Relaxed structures: amorphous SiO2/HfO2 with an oxide layer of 50% Al and 50% Pr

Each slab has the added oxide between SiO2 below and HfO2 above. Learned potentials melted, quenched and relaxed it. DFT then relaxed only its middle, for up to 12 steps.

A slab (Al4Hf24O108Pr4Si24), relaxed in r2SCAN:
164
Lattice="10.5 0 0 0 10.5 0 0 0 29" pbc="T T F"
O 7.79 6.24 5.269
O 4.939 6.402 5.321
O 10.41 6.859 5.259
O 6.233 4.165 5.494
O 9.533 4.225 5.599
O 2.525 7.428 5.644
O 0.733 9.463 5.63
O 2.498 0.951 5.809
Si 6.339 5.727 5.824
O 10.414 1.648 5.915
O 7.831 2.153 5.891
Si 9.263 5.832 5.851
Si 0.988 7.881 5.979
O 5.089 1.95 6.053
Si 1.001 0.464 6.257
Si 9.294 2.764 6.325
Si 6.422 2.822 6.362
Si 3.802 6.824 6.436
Si 3.625 1.691 6.721
O 2.949 3.075 7.207
O 6.349 5.993 7.431
O 4.55 7.909 7.401
O 3.467 5.588 7.469
O 9.305 6.053 7.476
O 0.857 7.606 7.582
O 1.061 4.887 7.818
O 0.977 0.293 7.863
O 9.174 3.035 7.948
O 6.599 3.22 7.948
O 7.126 8.416 7.906
O 3.947 0.714 7.954
Si 2.572 4.368 8.081
Si 5.906 7.375 8.136
Si 0.24 6.236 8.212
O 9.079 9.995 8.594
O 6.504 0.295 8.699
Si 7.905 3.385 8.926
Si 7.565 9.588 8.925
Si 4.98 0.505 9.162
Si 0.064 10.267 9.156
O 2.895 4.079 9.636
O 7.759 4.864 9.609
O 5.966 6.938 9.686
O 0.384 6.303 9.797
O 5.035 1.816 10.11
O 0.278 8.906 10.085
O 4.34 9.783 10.056
O 0.274 0.968 10.231
O 8.014 2.44 10.22
Si 7.3 6.23 10.337
O 8.6 7.23 10.325
O 7.431 9.451 10.538
Si 10.179 7.482 10.639
Si 2.598 3.934 11.235
O 1.102 3.242 11.344
Si 0.355 1.828 11.585
Si 4.115 9.599 11.648
Si 5.001 1.946 11.71
Si 8.022 2.696 11.821
O 6.818 6.21 11.875
O 3.792 3.003 11.963
O 2.661 5.327 11.999
O 2.537 9.433 12.051
O 10.389 7.199 12.2
O 9.365 1.84 12.294
O 6.509 2.227 12.326
O 4.907 8.362 12.271
O 4.652 0.482 12.369
O 8.331 4.121 12.446
Pr 7.194 8.698 12.629
O 1.316 1.17 12.716
Si 1.714 10.213 13.203
Al 7.37 5.284 13.343
Pr 4.202 6.268 13.295
O 0.355 9.389 13.579
Al 0.643 7.614 13.671
O 5.795 4.686 13.773
O 7.531 6.926 14.148
O 2.229 7.421 14.364
O 7.906 9.872 14.622
O 2.514 10.255 14.609
O 8.278 4.733 15.077
O 10.053 7.472 15.084
O 4.94 8.617 15.176
O 1.873 3.058 15.321
O 3.706 5.044 15.442
Al 8.609 6.457 15.389
Hf 9.689 9.752 15.378
O 4.428 1.555 15.474
O 0.162 0.977 15.635
Pr 9.995 3.223 15.645
Pr 5.616 3.474 15.611
Hf 3.09 8.502 15.902
Hf 2.473 1.199 16.083
Hf 5.552 10.363 16.057
Si 2.455 4.363 16.161
O 1.06 5.23 16.32
O 7 1.211 16.673
O 1.069 9.062 16.755
O 3.687 10.158 16.899
O 8.95 6.494 17.125
Hf 0.522 7.001 17.178
O 9.295 9.591 17.337
O 2.929 3.635 17.532
O 2.759 7.355 17.534
O 9.218 3.729 17.722
O 6.231 9.442 17.724
O 6.244 4.011 17.766
O 1.724 1.21 17.963
Al 0.476 10.33 18.134
Hf 7.739 5.211 18.231
Hf 7.84 0.2 18.283
O 9.772 0.984 18.786
O 6.519 6.619 18.802
O 4.37 1.635 19.093
O 0.72 6.798 19.056
Hf 2.653 2.739 19.311
Hf 6.014 8.352 19.426
O 7.485 1.773 19.467
Hf 9.432 2.785 19.484
Hf 5.777 2.887 19.455
Hf 2.302 7.997 19.485
O 1.077 9.492 19.616
O 0.776 3.533 19.835
O 7.855 4.26 19.948
O 4.133 8.872 19.857
O 7.591 9.451 19.915
O 4.143 4.05 19.972
O 2.459 2.815 21.571
O 5.957 2.813 21.571
O 9.458 2.814 21.573
O 2.456 8.064 21.573
O 5.958 8.064 21.575
O 9.458 8.064 21.575
O 2.459 0.089 21.767
O 5.961 0.088 21.767
O 9.458 0.088 21.772
O 2.462 5.339 21.765
O 5.958 5.339 21.768
O 9.459 5.337 21.771
Hf 0.71 4.225 22.055
Hf 4.209 4.225 22.056
Hf 7.707 4.226 22.056
Hf 0.709 9.475 22.059
Hf 4.209 9.476 22.056
Hf 7.708 9.475 22.061
Hf 2.46 1.562 23.154
Hf 5.96 1.56 23.155
Hf 9.459 1.56 23.156
Hf 2.46 6.809 23.155
Hf 5.958 6.81 23.157
Hf 9.46 6.81 23.157
O 0.71 2.852 23.526
O 4.209 2.853 23.528
O 7.705 2.852 23.527
O 0.709 8.1 23.529
O 4.205 8.103 23.526
O 7.708 8.102 23.532
O 0.71 0.412 23.582
O 4.21 0.413 23.581
O 7.708 0.413 23.586
O 0.712 5.66 23.58
O 4.21 5.662 23.584
O 7.707 5.663 23.581

A slab (Al4Hf24O108Pr4Si24), relaxed in r2SCAN:
164
Lattice="10.5 0 0 0 10.5 0 0 0 29" pbc="T T F"
O 8.519 3.264 5.341
O 7.074 5.351 5.27
O 4.987 6.878 5.43
O 9.658 9.838 5.462
O 0.181 1.954 5.61
O 0.359 4.674 5.622
O 10.15 7.222 5.633
O 5.812 2.971 5.708
O 3.707 4.437 5.745
O 2.232 6.563 5.7
O 7.643 7.976 5.711
Si 7.146 3.866 5.939
Si 6.57 6.749 5.921
Si 9.993 3.36 6.033
Si 3.713 6.039 6.093
Si 9.18 8.419 6.138
Si 0.732 6.16 6.202
Si 0.029 0.477 6.261
O 3.584 1.677 6.353
Si 4.358 3.107 6.442
O 1.559 10.446 6.47
Si 2.772 0.63 7.312
O 6.54 6.491 7.509
O 9.819 3.483 7.644
O 7.267 3.893 7.563
O 9.779 0.637 7.706
O 3.912 6.239 7.697
O 0.684 6.24 7.832
O 9.44 8.628 7.757
O 3.672 9.899 7.913
O 4.418 3.445 8.012
O 2.139 1.494 8.54
Si 8.556 4.02 8.518
Si 5.299 6.483 8.521
O 8.817 5.601 8.841
Si 9.726 9.904 8.782
O 5.265 8.002 9.132
Si 10.329 6.166 9.226
Si 4.236 9.244 9.254
Si 4.435 3.945 9.524
O 5.412 5.268 9.612
O 8.419 9.89 9.746
O 0.58 10.169 9.665
Si 1.347 1.104 9.923
O 8.412 3.134 9.861
O 2.953 4.397 9.882
O 4.877 0.044 9.987
O 2.941 8.682 10.022
O 10.238 7.553 10.114
O 0.615 5.204 10.273
O 4.798 2.679 10.493
O 0.228 2.086 10.565
Si 4.236 1.218 10.916
O 2.592 1.097 10.994
Si 2.054 5.07 11.029
Si 9.211 2.464 11.115
Si 8.192 10.038 11.356
O 2.761 6.488 11.473
Si 2.838 8.103 11.523
O 8.465 1.106 11.636
Si 10.416 7.964 11.697
O 6.74 9.587 11.936
O 1.381 8.597 12.057
O 9.306 9.082 12.068
O 2.048 4.146 12.325
O 4.188 8.645 12.279
O 4.744 0.8 12.388
O 9.264 3.427 12.383
O 10.245 6.628 12.61
Si 5.318 9.789 12.714
Pr 1.548 2.918 14.017
Al 8.914 3.636 14.091
Si 10.46 6.21 14.167
O 5.401 9.791 14.311
O 10.422 4.603 14.476
O 9.402 2.127 14.811
O 1.341 6.701 14.798
O 2.646 8.907 14.864
O 7.785 4.515 14.999
O 3.35 1.772 15.101
O 9.311 6.944 15.058
Hf 3.839 10.265 15.485
Pr 3.56 6.748 15.61
O 6.322 6.832 15.58
O 2.607 4.347 15.709
Al 7.914 6.042 15.808
Pr 0.479 8.5 16.221
Al 8.907 1.589 16.377
O 9.931 0.126 16.611
Hf 3.853 3.032 16.691
Al 6.195 8.089 16.762
O 4.556 8.827 16.77
O 7.709 8.873 16.871
O 5.213 4.45 17.058
O 2.196 10.2 17.077
O 4.608 1.159 17.393
Pr 0.675 4.691 17.37
O 9.858 2.642 17.508
O 8.93 5.905 17.523
O 2.056 7.009 17.49
O 7.623 1.216 17.555
O 2.103 2.612 17.636
Hf 0.83 1.016 17.852
O 5.915 6.922 18.157
O 9.992 8.484 18.395
Hf 8.354 9.867 18.426
Hf 3.68 10.106 18.579
O 5.868 9.815 18.84
O 2.466 4.742 18.879
Hf 5.84 4.845 18.933
Hf 5.976 1.537 19.127
O 9.943 0.603 19.248
O 4.541 3.184 19.235
O 7.199 3.287 19.223
Hf 9.148 6.91 19.33
O 2.052 0.759 19.402
Hf 2.487 6.656 19.432
Hf 9.073 2.385 19.545
O 3.702 8.382 19.556
Hf 2.485 2.837 19.751
O 0.475 3.154 19.76
Hf 5.817 7.994 19.793
O 7.816 8.441 19.795
O 0.515 6.187 19.908
O 7.454 5.856 20.037
O 4.323 0.775 20.121
O 7.651 0.806 20.082
O 4.398 5.938 20.055
O 2.384 1.934 21.681
O 5.889 1.931 21.681
O 9.387 1.934 21.684
O 2.384 7.185 21.683
O 5.889 7.182 21.678
O 9.39 7.183 21.678
O 2.388 4.656 21.878
O 5.888 4.654 21.871
O 9.388 4.654 21.88
O 2.386 9.907 21.88
O 5.888 9.903 21.874
O 9.387 9.906 21.875
Hf 0.636 0.521 22.167
Hf 4.138 0.519 22.163
Hf 7.638 0.521 22.165
Hf 0.638 5.771 22.166
Hf 4.138 5.77 22.162
Hf 7.638 5.769 22.161
Hf 2.387 3.183 23.267
Hf 5.887 3.184 23.264
Hf 9.387 3.183 23.27
Hf 2.386 8.434 23.268
Hf 5.888 8.432 23.264
Hf 9.386 8.432 23.264
O 0.637 1.889 23.641
O 4.137 1.887 23.636
O 7.638 1.888 23.64
O 0.635 7.138 23.641
O 4.139 7.136 23.636
O 7.638 7.138 23.634
O 0.638 4.331 23.694
O 4.138 4.329 23.689
O 7.634 4.331 23.691
O 0.634 9.581 23.692
O 4.138 9.578 23.69
O 7.636 9.58 23.691

A slab (Al4Hf24O108Pr4Si24), relaxed in r2SCAN:
164
Lattice="10.5 0 0 0 10.5 0 0 0 29" pbc="T T F"
O 1.726 0.815 5.37
O 8.563 4.352 5.423
O 8.873 7.211 5.503
O 9.904 9.843 5.491
O 4.494 1.259 5.568
O 7.326 1.817 5.694
O 9.898 2.016 5.728
O 2.766 3.223 5.751
Si 0.227 0.651 6.032
O 5.592 3.574 5.975
O 6.58 5.995 6.032
Si 2.967 1.622 6.062
Si 8.563 2.838 6.109
Si 8.208 5.837 6.079
Si 5.797 2.002 6.236
O 1.761 5.754 6.255
Si 9.53 8.482 6.318
Si 2.728 4.519 6.704
Si 5.654 4.928 6.84
O 0.451 7.987 6.872
O 4.114 5.325 6.966
Si 1.43 6.865 7.407
O 8.553 8.902 7.532
O 0.432 0.506 7.647
O 8.64 5.703 7.65
O 2.876 1.287 7.656
O 8.455 3.114 7.723
O 5.712 1.647 7.807
O 2.737 7.598 8.037
O 2.188 3.916 8.12
O 6.353 4.644 8.287
Si 7.969 4.474 8.497
Si 1.719 0.686 8.631
O 0.811 6.047 8.659
O 6.681 10.021 8.95
Si 8.082 9.222 9.029
Si 6.07 0.989 9.228
O 2.269 9.837 9.259
Si 1.607 4.799 9.355
Si 2.898 8.387 9.473
O 1.345 1.75 9.743
O 7.308 7.863 9.67
O 4.475 8.443 9.908
O 9.357 9.729 9.869
O 7.222 1.794 10.015
O 8.386 4.643 10.035
O 4.794 0.847 10.232
O 0.458 4.071 10.246
O 5.283 6.104 10.23
O 2.802 5.264 10.332
Si 5.853 7.599 10.37
O 1.978 7.864 10.784
O 9.475 2.336 11.045
Si 9.678 4.818 11.006
O 10.199 6.362 11.02
Si 0.591 2.047 11.136
Si 4.204 5.32 11.148
Si 8.009 1.751 11.438
Si 9.702 10.006 11.447
O 4.811 3.911 11.466
O 0.486 0.452 11.748
Si 0.649 7.419 11.724
Si 4.581 0.407 11.782
O 8.393 0.253 12.005
O 6.085 7.743 11.963
O 3.257 9.999 12.038
O 10.101 8.616 12.129
O 1.48 2.729 12.25
O 5.897 10.2 12.384
O 7.123 2.49 12.519
O 9.389 4.45 12.515
O 3.927 6.125 12.616
Al 5.492 2.986 12.729
O 4.311 1.674 12.751
O 1.399 7.135 13.11
Hf 3.048 8.321 13.103
Si 6.209 8.803 13.191
Pr 2.148 1.252 13.799
O 7.546 8.68 14.004
O 4.837 8.551 14.113
O 5.283 3.929 14.192
Al 9.569 4.095 14.173
Al 4.285 5.383 14.18
O 2.363 9.389 14.566
O 0.507 3.196 14.868
O 8.101 3.648 14.998
O 10.105 5.613 14.967
O 2.933 5.351 15.33
O 5.293 6.111 15.44
Pr 9.117 7.73 15.406
O 3.703 1.376 15.529
Hf 6.565 4.455 15.84
Hf 1.125 4.747 15.928
Pr 4.005 9.509 16.344
O 7.734 5.956 16.689
Al 4.162 5.886 16.845
O 0.35 7.986 16.938
O 7.799 8.893 16.974
O 4.679 4.122 17.18
Hf 3.493 2.206 17.264
O 5.653 0.432 17.385
O 1.886 3.374 17.369
O 7.09 3.505 17.588
O 2.561 0.404 17.681
O 0.106 5.207 17.689
O 2.798 6.755 17.669
Pr 8.034 1.175 17.829
O 5.295 7.037 17.904
O 10.022 0.231 18.183
Hf 8.546 4.898 18.254
Hf 7.2 7.74 18.334
Hf 0.539 7.125 18.613
O 9.493 3.176 18.766
O 9.026 6.884 18.871
Hf 1.153 0.085 19.068
O 4.34 2.103 19.111
O 4.164 9.104 19.097
Hf 0.854 3.712 19.161
Hf 5.599 3.765 19.218
Hf 5.271 0.207 19.331
Hf 3.779 7.102 19.416
O 4.358 5.242 19.631
O 7.12 5.213 19.632
O 1.59 8.655 19.619
O 6.886 9.227 19.616
O 6.841 1.818 19.694
O 1.612 1.943 19.722
O 1.614 5.532 19.725
O 0.397 0.168 21.336
O 5.646 0.169 21.342
O 0.4 3.668 21.335
O 5.65 3.668 21.341
O 0.398 7.169 21.337
O 5.647 7.17 21.341
O 2.925 0.169 21.536
O 8.175 0.17 21.539
O 2.929 3.669 21.535
O 8.177 3.67 21.538
O 2.926 7.168 21.535
O 8.175 7.172 21.539
Hf 1.815 1.919 21.819
Hf 7.064 1.92 21.827
Hf 1.816 5.417 21.82
Hf 7.065 5.42 21.825
Hf 1.813 8.918 21.82
Hf 7.062 8.92 21.828
Hf 4.397 0.168 22.926
Hf 9.651 0.169 22.923
Hf 4.4 3.668 22.925
Hf 9.652 3.669 22.923
Hf 4.398 7.167 22.926
Hf 9.651 7.169 22.923
O 0.446 1.92 23.291
O 3.253 1.92 23.349
O 5.695 1.918 23.298
O 0.447 5.417 23.291
O 3.254 5.419 23.349
O 5.695 5.418 23.296
O 0.446 8.919 23.294
O 3.253 8.919 23.348
O 5.694 8.919 23.301
O 8.505 1.92 23.352
O 8.507 5.421 23.351
O 8.506 8.921 23.352

A slab (Al4Hf24O108Pr4Si24), relaxed in r2SCAN:
164
Lattice="10.5 0 0 0 10.5 0 0 0 29" pbc="T T F"
O 9.453 1.031 5.417
O 2.692 1.472 5.429
O 0.976 9.902 5.409
O 9.105 8.671 5.615
O 3.424 9.337 5.602
O 3.265 4.152 5.651
O 4.354 6.725 5.675
O 8.498 3.562 5.798
Si 9.963 10.041 5.928
O 0.69 3.065 6.047
Si 2.359 10.477 6.024
O 5.934 4.643 6.086
O 8.193 6.123 6.142
Si 9.647 2.476 6.211
Si 2.338 2.895 6.179
Si 4.397 5.188 6.29
Si 4.208 8.184 6.422
Si 7.524 4.675 6.526
Si 8.807 7.499 6.748
O 5.645 8.907 6.7
O 10.143 7.243 7.612
O 9.979 10.101 7.55
O 2.252 0.192 7.656
O 2.799 2.696 7.736
O 9.347 2.107 7.774
O 3.351 7.867 7.775
O 7.481 0.161 7.902
O 3.961 5.355 7.858
O 7.769 8.031 7.855
Si 6.704 9.219 7.885
O 7.533 4.379 8.113
Si 9.003 0.622 8.332
Si 2.952 1.328 8.6
Si 3.072 6.487 8.61
O 1.5 6.109 8.743
O 4.458 0.77 8.864
Si 0.071 6.784 9.098
O 5.992 8.969 9.332
O 5.318 4.203 9.533
Si 6.833 4.801 9.519
O 6.671 6.407 9.759
O 9.383 0.476 9.88
O 9.578 5.871 9.941
O 2.107 1.569 9.985
O 0.408 8.103 10
O 3.742 6.349 10.08
Si 5.087 0.901 10.437
Si 6.409 7.857 10.43
Si 4.213 4.861 10.511
O 2.752 4.122 10.719
O 6.61 1.116 10.848
O 4.355 2.244 11.005
O 7.362 4.268 10.996
Si 2.787 2.504 11.123
O 7.716 8.265 11.298
O 4.324 10.25 11.296
Si 9.854 0.474 11.415
O 2.611 8.338 11.441
O 5.246 7.83 11.548
Si 1.007 8.368 11.47
O 10.263 1.973 11.849
O 0.468 9.863 11.825
O 4.881 4.948 11.997
Si 4.041 8.826 11.969
Pr 8.943 6.202 12.129
O 8.555 0.169 12.344
Si 6.349 4.265 12.366
O 0.619 7.16 12.508
Al 7.153 1.454 12.599
O 2.288 2.527 12.618
Al 7.569 9.284 12.776
O 6.08 2.84 13.027
O 10.274 4.286 13.142
Pr 1.947 5.015 13.088
Si 9.999 2.65 13.343
O 7.18 5.233 13.335
O 6.328 10.489 13.333
O 4.035 8.84 13.579
O 8.43 2.44 13.689
O 8.01 8.107 13.94
Al 2.244 1.891 14.324
O 0.488 2.031 14.445
Al 4.876 10.232 14.357
O 3.458 0.7 14.599
O 2.692 3.518 14.893
O 2.251 5.952 15.214
Pr 7.487 4.131 15.466
Pr 2.231 8.421 15.487
O 0.5 9.714 15.597
Hf 7.243 8.149 15.809
O 5.692 9.537 15.754
O 6.523 6.319 15.908
Si 2.572 4.599 16.093
O 3.968 4.628 16.931
O 9.044 4.103 17.049
O 8.761 8.488 17.006
O 1.457 4.202 17.213
O 3.899 8.024 17.288
O 9.177 1.085 17.429
O 3.952 1.04 17.548
O 1.2 1.117 17.519
O 6.372 4.32 17.547
O 1.21 8.153 17.526
Hf 10.432 9.831 17.489
O 6.435 1.13 17.55
Hf 5.251 6.297 17.742
Hf 10.339 2.698 17.816
O 6.372 8.062 17.779
Hf 5.138 9.846 17.875
Hf 5.138 2.69 18.025
Hf 2.49 0.987 19.041
Hf 7.854 0.991 19.043
Hf 7.888 4.575 19.03
O 3.69 6.178 19.043
O 8.872 6.271 19.009
Hf 2.465 7.975 19.025
Hf 2.358 4.632 19.128
Hf 7.974 8.026 19.072
O 3.609 2.925 19.236
O 3.659 9.711 19.241
O 8.987 9.748 19.222
O 8.943 2.812 19.306
O 6.354 6.142 19.445
O 1.082 2.859 19.485
O 1.162 9.835 19.457
O 6.409 9.889 19.494
O 6.383 2.726 19.562
O 1.233 6.25 19.56
O 2.302 1.036 21.166
O 7.553 1.035 21.167
O 2.302 4.529 21.164
O 7.551 4.532 21.169
O 2.3 8.034 21.161
O 7.55 8.033 21.166
O 5.024 1.03 21.355
O 10.274 1.038 21.362
O 5.024 4.527 21.36
O 10.272 4.534 21.36
O 5.022 8.029 21.358
O 10.273 8.034 21.362
Hf 0.892 2.786 21.65
Hf 6.142 2.78 21.648
Hf 0.887 6.283 21.645
Hf 6.138 6.279 21.649
Hf 0.888 9.786 21.648
Hf 6.139 9.781 21.648
Hf 3.556 1.029 22.749
Hf 3.553 4.527 22.749
Hf 3.551 8.029 22.747
Hf 8.805 1.035 22.753
Hf 8.804 4.532 22.753
Hf 8.801 8.032 22.752
O 2.261 2.784 23.125
O 7.51 2.783 23.125
O 2.257 6.284 23.117
O 7.506 6.286 23.124
O 2.258 9.781 23.121
O 7.508 9.783 23.124
O 4.703 2.776 23.174
O 9.953 2.786 23.178
O 4.698 6.277 23.173
O 9.949 6.282 23.174
O 4.7 9.78 23.171
O 9.95 9.785 23.173

A slab (Al4Hf24O108Pr4Si24), relaxed in r2SCAN:
164
Lattice="10.5 0 0 0 10.5 0 0 0 29" pbc="T T F"
O 9.097 1.572 5.225
O 8.231 4.339 5.313
O 7.171 6.848 5.315
O 8.261 9.441 5.37
O 0.413 10.182 5.614
Si 9.341 0.075 5.876
Si 8.939 3.014 6.017
O 5.529 4.785 5.985
Si 7.1 5.345 5.995
Si 7.196 8.347 6.003
O 5.653 8.899 6.02
O 3.192 10.084 5.966
O 5.599 0.946 6.199
O 2.897 3.779 6.438
O 10.487 3.394 6.527
Si 4.717 10.113 6.586
Si 1.708 10.411 6.598
O 1.726 1.472 7.036
O 7.702 2.66 7.04
Si 4.393 4.19 7.044
Si 1.526 3.075 7.102
Si 6.295 1.896 7.337
O 9.164 0.213 7.494
O 7.702 8.119 7.532
O 7.541 5.536 7.555
O 5.116 2.912 7.739
O 1.435 9.415 7.854
O 4.487 10.1 8.195
O 4.138 5.215 8.276
O 6.744 0.899 8.529
Si 7.386 6.855 8.499
O 1.603 3.578 8.635
Si 8.28 0.438 8.814
O 5.848 6.997 8.997
Si 1.184 9.133 9.438
Si 4.745 5.986 9.525
O 3.264 1.408 9.64
O 9.123 1.618 9.58
O 8.427 6.872 9.73
O 0.453 7.72 9.677
Si 3.875 10.356 9.663
Si 2.309 2.725 9.895
O 7.89 9.835 10.011
O 2.655 9.367 10.089
O 0.241 10.243 10.158
O 3.624 6.771 10.364
O 5.438 4.889 10.49
Si 9.863 6.789 10.522
O 5.13 9.835 10.531
Si 10.253 1.191 10.662
O 0.991 2.247 10.724
O 10.291 5.287 10.751
O 3.091 3.735 10.883
Si 6.626 9.935 11.098
Si 4.458 4.252 11.615
O 6.674 0.95 11.73
Si 3.353 6.871 11.965
O 9.761 7.514 12.056
O 9.686 1.298 12.162
O 1.761 6.837 12.169
O 5.309 3.122 12.308
O 6.954 8.946 12.351
Pr 10.284 3.868 12.522
O 4.034 0.804 12.621
Si 5.44 1.543 12.634
O 4.066 5.504 12.603
O 3.992 8.113 12.731
Si 0.626 7.622 13.017
O 0.778 9.244 13.078
Pr 8.989 9.894 13.249
O 8.793 4.989 13.676
O 6.037 1.502 14.147
Pr 2.895 9.862 14.053
O 1.278 4.131 14.164
Pr 5.816 7.57 14.181
O 0.662 7.067 14.515
O 3.778 2.874 15.014
O 8.1 7.223 14.953
Si 8.425 5.595 15.105
O 1.136 1.438 15.263
Si 4.957 1.812 15.313
O 4.047 8.267 15.478
Hf 1.923 3.184 15.617
O 6.983 4.914 15.566
O 9.324 10.046 15.564
O 4.215 0.477 15.848
O 6.452 9.202 15.769
O 1.502 9.314 15.954
Al 0.962 7.687 16.137
Al 0.408 0.128 16.193
O 9.408 5.209 16.339
O 5.902 2.475 16.44
Al 7.343 3.541 16.61
Hf 8.213 8.617 16.557
O 8.752 2.52 16.741
O 9.915 7.649 16.959
Hf 4.717 9.288 17.064
O 1.641 6.776 17.542
O 1.193 3.752 17.596
O 6.731 7.156 17.664
O 0.507 0.693 17.873
O 4.011 4.08 17.88
O 5.841 0.445 18.101
Hf 10.237 5.861 18.103
Hf 10.029 2.51 18.238
O 6.675 3.933 18.268
O 4.201 7.566 18.267
O 3.252 10.002 18.259
Hf 5.122 2.347 18.367
Hf 5.17 5.757 18.39
O 8.264 9.378 18.455
O 9.232 4.257 19.019
O 3.389 2.051 19.314
Hf 1.963 0.398 19.362
Hf 2.428 3.938 19.38
O 9.27 6.919 19.382
Hf 2.443 7.327 19.361
Hf 7.297 0.298 19.457
O 8.619 1.88 19.529
Hf 7.49 7.55 19.503
Al 7.75 3.528 19.746
O 1.133 5.63 19.801
O 3.636 5.635 19.758
O 0.971 2.309 19.914
O 1.329 9.043 19.931
O 6.251 2.237 20.011
O 6.36 5.833 19.97
O 6.288 9.139 20.058
O 2.254 0.399 21.592
O 7.506 0.407 21.599
O 2.256 3.903 21.593
O 7.506 3.897 21.599
O 2.256 7.401 21.597
O 7.505 7.401 21.598
O 4.978 0.403 21.788
O 10.227 0.401 21.788
O 4.978 3.9 21.792
O 10.228 3.903 21.79
O 4.979 7.401 21.793
O 10.227 7.402 21.791
Hf 0.843 2.152 22.074
Hf 6.096 2.151 22.084
Hf 0.844 5.652 22.08
Hf 6.093 5.65 22.082
Hf 0.843 9.152 22.078
Hf 6.093 9.153 22.079
Hf 3.506 0.4 23.177
Hf 8.759 0.401 23.182
Hf 3.506 3.899 23.18
Hf 8.759 3.9 23.183
Hf 3.507 7.4 23.181
Hf 8.758 7.401 23.182
O 2.212 2.152 23.547
O 4.654 2.149 23.606
O 7.463 2.154 23.562
O 9.907 2.15 23.603
O 4.654 5.65 23.606
O 2.212 5.652 23.555
O 7.463 5.653 23.555
O 9.905 5.651 23.606
O 2.213 9.155 23.552
O 4.654 9.151 23.603
O 7.463 9.155 23.552
O 9.905 9.152 23.606

A slab (Al4Hf24O108Pr4Si24), relaxed in r2SCAN:
164
Lattice="10.5 0 0 0 10.5 0 0 0 29" pbc="T T F"
O 8.393 4.509 5.219
O 8.244 7.063 5.209
O 7.973 9.884 5.293
O 0.347 5.81 5.43
O 7.394 2.097 5.561
O 5.726 4.216 5.694
O 3.001 4.612 5.723
Si 9.213 5.822 5.745
O 9.852 1.128 5.897
Si 7.237 3.66 5.997
Si 8.248 0.815 6.069
O 0.649 3.451 6.141
Si 8.273 8.459 6.05
Si 1.443 4.853 6.233
O 4.195 2.248 6.33
Si 4.308 3.884 6.417
O 9.821 8.393 6.487
Si 0.405 1.994 6.777
O 1.873 1.411 7.028
O 1.326 9.439 7.297
Si 3.43 1.327 7.418
O 9.158 5.789 7.372
O 7.431 8.527 7.466
O 3.8 10.243 7.522
O 7.784 0.582 7.623
O 7.485 3.846 7.61
O 1.698 5.361 7.764
Si 0.031 8.687 7.89
O 4.382 4.26 8.021
O 3.086 7.684 8.084
Si 2.68 9.255 8.145
O 10.147 2.132 8.173
Si 8.338 4.94 8.468
Si 7.905 9.722 8.504
Si 1.965 6.646 8.703
O 0.535 7.417 8.76
O 9.495 9.501 8.834
O 3.798 1.893 8.89
Si 4.327 3.35 9.369
O 7.656 6.081 9.425
O 9.126 4.065 9.562
O 6.818 9.79 9.636
Si 10.03 2.734 9.71
O 2.399 9.509 9.774
O 2.479 6.042 10.039
O 5.741 3.691 10.151
O 0.857 3.331 10.405
O 3.351 3.632 10.594
O 9.347 1.666 10.755
Si 7.793 6.477 10.986
Si 6.663 9.364 11.178
O 6.931 7.774 11.31
Si 2.151 9.11 11.357
Si 2.026 3.591 11.519
Si 5.654 4.548 11.539
Si 3.086 6.198 11.505
O 0.572 8.688 11.521
O 4.669 5.826 11.551
O 9.26 6.691 11.647
O 5.227 9.727 11.671
O 7.163 5.193 11.837
O 2.955 7.755 11.848
O 7.893 10.156 11.874
Si 8.592 1.092 12.082
O 2.22 5.064 12.294
O 7.385 2.148 12.445
O 2.6 10.248 12.408
Si 10.207 7.744 12.514
O 1.971 2.49 12.625
O 5.299 3.626 12.815
Al 4.278 10.153 13.03
O 9.5 0.827 13.404
Si 6.068 2.31 13.416
O 0.537 6.813 13.551
O 9.393 8.594 13.614
O 5.091 1.098 13.662
Pr 8.317 4.778 14.121
O 4.172 8.93 14.26
Pr 1.173 1.589 14.431
O 10.154 3.478 14.627
Al 8.886 10.078 14.638
O 6.745 2.923 14.783
O 6.189 5.901 14.815
O 7.368 9.241 15.047
Hf 10.47 7.529 15.349
O 3.309 3.041 15.451
O 8.651 6.635 15.498
Pr 4.177 5.143 15.593
O 10.4 9.641 15.627
Hf 6.852 7.551 15.759
O 2.956 0.405 15.966
O 8.51 0.902 15.99
Hf 3.372 8.963 15.985
O 0.609 5.557 16.096
O 1.935 7.641 16.096
Al 10.469 3.897 16.318
O 4.9 7.752 16.537
Hf 7.334 2.312 16.621
O 0.677 2.21 16.845
Hf 3.924 1.922 16.904
O 8.721 3.781 16.896
O 5.439 3.641 17.221
O 5.806 0.939 17.315
Pr 10.039 0.087 17.712
O 10.218 7.696 17.729
O 3.522 5.963 17.837
Hf 1.41 6.332 17.841
O 6.912 7.513 17.864
O 3.045 3.381 18.201
O 0.574 4.302 18.179
O 3.267 8.808 18.256
Al 1.465 2.68 18.399
O 2.643 1.088 18.51
O 8.052 1.956 18.619
Hf 4.93 7.573 18.576
Hf 9.268 3.653 19.025
Hf 8.58 7.446 19.033
O 8.231 9.706 19.042
Hf 6.654 0.519 19.149
Hf 4.627 4.15 19.065
O 8.87 5.53 19.105
O 5.434 2.329 19.63
O 5.32 5.929 19.626
O 0.945 9.741 19.576
O 0.323 2.24 19.654
O 5.274 9.504 19.738
Hf 2.898 10.114 19.666
O 1.398 6.418 19.785
O 7.32 7.023 20.675
O 9.667 7.779 20.837
O 9.118 3.655 21.066
O 3.988 4.137 21.212
O 6.619 0.756 21.321
O 9.326 0.86 21.349
O 6.516 4.203 21.33
O 4.055 7.607 21.336
Hf 10.413 9.667 21.286
O 4.005 0.758 21.371
Hf 0.564 6.226 21.537
O 1.234 4.23 21.554
Hf 5.495 2.484 21.707
Hf 5.601 6.017 21.737
Hf 0.163 2.428 21.814
O 1.306 0.571 21.879
Hf 5.402 9.697 22.05
O 1.327 8.175 22.084
Hf 8.177 7.439 22.409
O 6.201 7.966 22.539
Hf 8.088 4.131 22.733
O 9.48 5.863 22.745
O 8.916 9.338 22.848
Hf 7.956 0.817 22.885
Hf 2.782 4.233 22.857
Hf 2.881 0.954 23.018
Hf 3.022 7.58 22.994
O 4.128 2.554 23.247
O 6.849 2.57 23.215
O 7.05 5.805 23.235
O 4.207 5.845 23.256
O 1.752 5.989 23.298
O 9.325 2.487 23.367
O 1.651 2.563 23.419
O 3.583 9.535 23.442
O 6.339 10.374 23.625
